Relaxed structures from a DFT study of CH adsorbed on Si-terminated MnP-type RhSi(011) (axes b < a < c)

They can include metastable forms and reference structures, such as a clean host or a free molecule. Learned potentials proposed many of the starting structures, and made any amorphous part.

A slab (CHRh48Si48), relaxed in rev-vdW-DF2 with the first 48 atoms held:
98
Lattice="13.2151 0 0 -5.5688 11.9845 0 0 0 22.5" pbc="T T F"
Si 12.645 1.027 6
Si 5.431 1.414 6
Si 7.949 4.023 6
Si 0.735 4.41 6
Si 3.253 7.019 6
Si 9.255 7.406 6
Si -1.443 10.016 6
Si 4.559 10.403 6
Rh 10.353 0.718 6.726
Rh 1.421 2.201 6.726
Rh 5.657 3.714 6.726
Rh 9.94 5.197 6.726
Rh 0.961 6.71 6.726
Rh 5.244 8.194 6.726
Rh -3.735 9.707 6.726
Rh 0.548 11.19 6.726
Rh 3.475 0.243 6.992
Rh 7.711 1.756 6.992
Rh -1.221 3.239 6.992
Rh 3.015 4.752 6.992
Rh 7.298 6.235 6.992
Rh -1.681 7.748 6.992
Rh 2.602 9.231 6.992
Rh 6.838 10.744 6.992
Si 3.701 2.543 7.718
Si 9.702 2.93 7.718
Si -0.995 5.539 7.718
Si 5.006 5.926 7.718
Si 7.524 8.535 7.718
Si 0.31 8.922 7.718
Si 2.828 11.531 7.718
Si -4.386 11.918 7.718
Si 0.161 2.173 8.795
Si 6.162 2.559 8.795
Si 8.68 5.169 8.795
Si 1.466 5.556 8.795
Si 3.984 8.165 8.795
Si -3.23 8.552 8.795
Si -0.712 11.161 8.795
Si 5.289 11.548 8.795
Rh 6.848 0.35 9.521
Rh 11.084 1.863 9.521
Rh 2.152 3.346 9.521
Rh 6.388 4.859 9.521
Rh -2.544 6.343 9.521
Rh 1.692 7.856 9.521
Rh 5.975 9.339 9.521
Rh -3.004 10.852 9.521
Rh 4.224 1.394 9.737
Rh 8.438 2.929 9.718
Rh -0.481 4.384 9.748
Rh 3.745 5.919 9.731
Rh 8.046 7.387 9.736
Rh 3.358 10.386 9.743
Rh 7.566 11.908 9.733
Rh -0.936 8.924 9.752
Si 9.146 0.724 10.403
Si 1.928 1.083 10.478
Si 4.421 3.707 10.471
Si 10.455 4.065 10.487
Si -0.265 6.699 10.486
Si 5.755 7.069 10.482
Si 8.253 9.697 10.48
Si 1.071 10.06 10.519
Si 6.999 3.794 11.628
Si 5.62 0.428 11.672
Si 11.658 0.787 11.669
Si 0.889 3.449 11.673
Si 9.441 6.449 11.668
Si 2.303 6.793 11.669
Si 4.731 9.415 11.655
Si -2.375 9.783 11.671
Rh 7.697 1.572 12.132
Rh 3.31 0.164 12.266
Rh -1.409 3.12 12.311
Rh 3.002 4.568 12.252
Rh 7.141 6.151 12.267
Rh -1.679 7.573 12.273
Rh 2.43 9.141 12.319
Rh 6.826 10.561 12.251
Rh 4.078 11.575 12.401
Rh 0.697 1.156 12.486
Rh 5.006 2.626 12.479
Rh 9.223 4.134 12.478
Rh 0.305 5.624 12.504
Rh 4.54 7.141 12.503
Rh 8.837 8.627 12.497
Rh -0.151 10.175 12.551
Si 2.698 2.339 13.031
Si 5.235 4.929 13.033
Si -2 5.326 13.049
Si 6.536 8.326 13.043
Si -4.161 10.932 13.035
Si 0.545 7.923 13.072
Si 9.869 1.89 13.173
Si 1.847 11.302 13.23
C 8.501 0.694 13.953
H 8.428 0.865 15.034

A slab (CHRh48Si48), relaxed in rev-vdW-DF2 with the first 48 atoms held:
98
Lattice="13.2151 0 0 -5.5688 11.9845 0 0 0 22.5" pbc="T T F"
Si 12.645 1.027 6
Si 5.431 1.414 6
Si 7.949 4.023 6
Si 0.735 4.41 6
Si 3.253 7.019 6
Si 9.255 7.406 6
Si -1.443 10.016 6
Si 4.559 10.403 6
Rh 10.353 0.718 6.726
Rh 1.421 2.201 6.726
Rh 5.657 3.714 6.726
Rh 9.94 5.197 6.726
Rh 0.961 6.71 6.726
Rh 5.244 8.194 6.726
Rh -3.735 9.707 6.726
Rh 0.548 11.19 6.726
Rh 3.475 0.243 6.992
Rh 7.711 1.756 6.992
Rh -1.221 3.239 6.992
Rh 3.015 4.752 6.992
Rh 7.298 6.235 6.992
Rh -1.681 7.748 6.992
Rh 2.602 9.231 6.992
Rh 6.838 10.744 6.992
Si 3.701 2.543 7.718
Si 9.702 2.93 7.718
Si -0.995 5.539 7.718
Si 5.006 5.926 7.718
Si 7.524 8.535 7.718
Si 0.31 8.922 7.718
Si 2.828 11.531 7.718
Si -4.386 11.918 7.718
Si 0.161 2.173 8.795
Si 6.162 2.559 8.795
Si 8.68 5.169 8.795
Si 1.466 5.556 8.795
Si 3.984 8.165 8.795
Si -3.23 8.552 8.795
Si -0.712 11.161 8.795
Si 5.289 11.548 8.795
Rh 6.848 0.35 9.521
Rh 11.084 1.863 9.521
Rh 2.152 3.346 9.521
Rh 6.388 4.859 9.521
Rh -2.544 6.343 9.521
Rh 1.692 7.856 9.521
Rh 5.975 9.339 9.521
Rh -3.004 10.852 9.521
Rh 4.222 1.395 9.729
Rh 8.437 2.925 9.736
Rh -0.473 4.387 9.73
Rh 3.745 5.914 9.734
Rh 8.045 7.384 9.739
Rh -0.95 8.91 9.74
Rh 3.353 10.387 9.738
Rh 7.568 11.903 9.727
Si 9.134 0.723 10.493
Si 1.926 1.081 10.473
Si 4.418 3.701 10.484
Si 10.466 4.067 10.47
Si -0.272 6.695 10.479
Si 5.75 7.074 10.487
Si 8.255 9.694 10.473
Si 1.057 10.079 10.476
Si 11.673 0.779 11.638
Si 6.969 3.803 11.629
Si 5.624 0.476 11.668
Si 0.907 3.448 11.655
Si 9.425 6.399 11.669
Si 2.298 6.776 11.665
Si 4.734 9.435 11.659
Si -2.385 9.765 11.664
Rh 3.31 0.16 12.25
Rh -1.396 3.113 12.243
Rh 6.832 10.557 12.247
Rh 7.699 1.59 12.311
Rh 2.997 4.569 12.266
Rh 7.121 6.155 12.275
Rh -1.708 7.538 12.257
Rh 2.428 9.147 12.257
Rh 0.703 1.153 12.486
Rh 5.001 2.646 12.512
Rh 9.198 4.093 12.475
Rh 0.296 5.62 12.493
Rh 4.524 7.154 12.504
Rh 8.832 8.613 12.483
Rh -0.158 10.158 12.492
Rh 4.148 11.621 12.472
Si 2.698 2.33 13.039
Si 0.522 7.93 13.04
Si 6.53 8.331 13.044
Si -4.156 10.924 13.026
Si 5.225 4.944 13.056
Si -2.018 5.28 13.073
Si 1.849 11.325 13.057
Si 10.173 1.826 13.416
C 8.603 2.577 13.889
H 8.071 2.9 14.787

A slab (CHRh48Si48), relaxed in rev-vdW-DF2 with the first 48 atoms held:
98
Lattice="13.2151 0 0 -5.5688 11.9845 0 0 0 22.5" pbc="T T F"
Si 12.645 1.027 6
Si 5.431 1.414 6
Si 7.949 4.023 6
Si 0.735 4.41 6
Si 3.253 7.019 6
Si 9.255 7.406 6
Si -1.443 10.016 6
Si 4.559 10.403 6
Rh 10.353 0.718 6.726
Rh 1.421 2.201 6.726
Rh 5.657 3.714 6.726
Rh 9.94 5.197 6.726
Rh 0.961 6.71 6.726
Rh 5.244 8.194 6.726
Rh -3.735 9.707 6.726
Rh 0.548 11.19 6.726
Rh 3.475 0.243 6.992
Rh 7.711 1.756 6.992
Rh -1.221 3.239 6.992
Rh 3.015 4.752 6.992
Rh 7.298 6.235 6.992
Rh -1.681 7.748 6.992
Rh 2.602 9.231 6.992
Rh 6.838 10.744 6.992
Si 3.701 2.543 7.718
Si 9.702 2.93 7.718
Si -0.995 5.539 7.718
Si 5.006 5.926 7.718
Si 7.524 8.535 7.718
Si 0.31 8.922 7.718
Si 2.828 11.531 7.718
Si -4.386 11.918 7.718
Si 0.161 2.173 8.795
Si 6.162 2.559 8.795
Si 8.68 5.169 8.795
Si 1.466 5.556 8.795
Si 3.984 8.165 8.795
Si -3.23 8.552 8.795
Si -0.712 11.161 8.795
Si 5.289 11.548 8.795
Rh 6.848 0.35 9.521
Rh 11.084 1.863 9.521
Rh 2.152 3.346 9.521
Rh 6.388 4.859 9.521
Rh -2.544 6.343 9.521
Rh 1.692 7.856 9.521
Rh 5.975 9.339 9.521
Rh -3.004 10.852 9.521
Rh 4.222 1.395 9.728
Rh -0.475 4.392 9.736
Rh 3.747 5.921 9.73
Rh 8.046 7.386 9.731
Rh 3.354 10.384 9.729
Rh 7.569 11.905 9.729
Rh 8.444 2.914 9.75
Rh -0.924 8.941 9.763
Si 9.105 0.707 10.506
Si 1.916 1.093 10.476
Si 4.423 3.714 10.46
Si 10.449 4.079 10.486
Si -0.259 6.704 10.483
Si 5.76 7.07 10.481
Si 8.257 9.692 10.483
Si 1.09 10.083 10.538
Si 5.619 0.461 11.626
Si 4.757 9.441 11.631
Si 11.717 0.812 11.654
Si 0.912 3.474 11.668
Si 7.034 3.793 11.656
Si 9.449 6.467 11.666
Si 2.311 6.788 11.658
Si -2.393 9.784 11.655
Rh 3.292 0.17 12.235
Rh 7.677 1.577 12.297
Rh -1.388 3.168 12.274
Rh 3.017 4.581 12.257
Rh 7.151 6.165 12.27
Rh -1.661 7.593 12.273
Rh 2.46 9.143 12.296
Rh 6.853 10.574 12.254
Rh 0.714 1.176 12.511
Rh 5.025 2.664 12.466
Rh 9.244 4.164 12.513
Rh 0.325 5.652 12.512
Rh 4.547 7.152 12.494
Rh 8.849 8.64 12.513
Rh -0.201 10.196 12.513
Rh 4.19 11.622 12.488
Si 2.71 2.358 13.019
Si 5.25 4.954 13.037
Si -1.98 5.353 13.039
Si 6.537 8.342 13.04
Si 9.912 1.942 13.077
Si 0.549 7.967 13.075
Si -4.156 10.946 13.054
C 6.28 0.031 13.462
Si 2.232 11.066 13.562
H 5.689 0.452 14.278
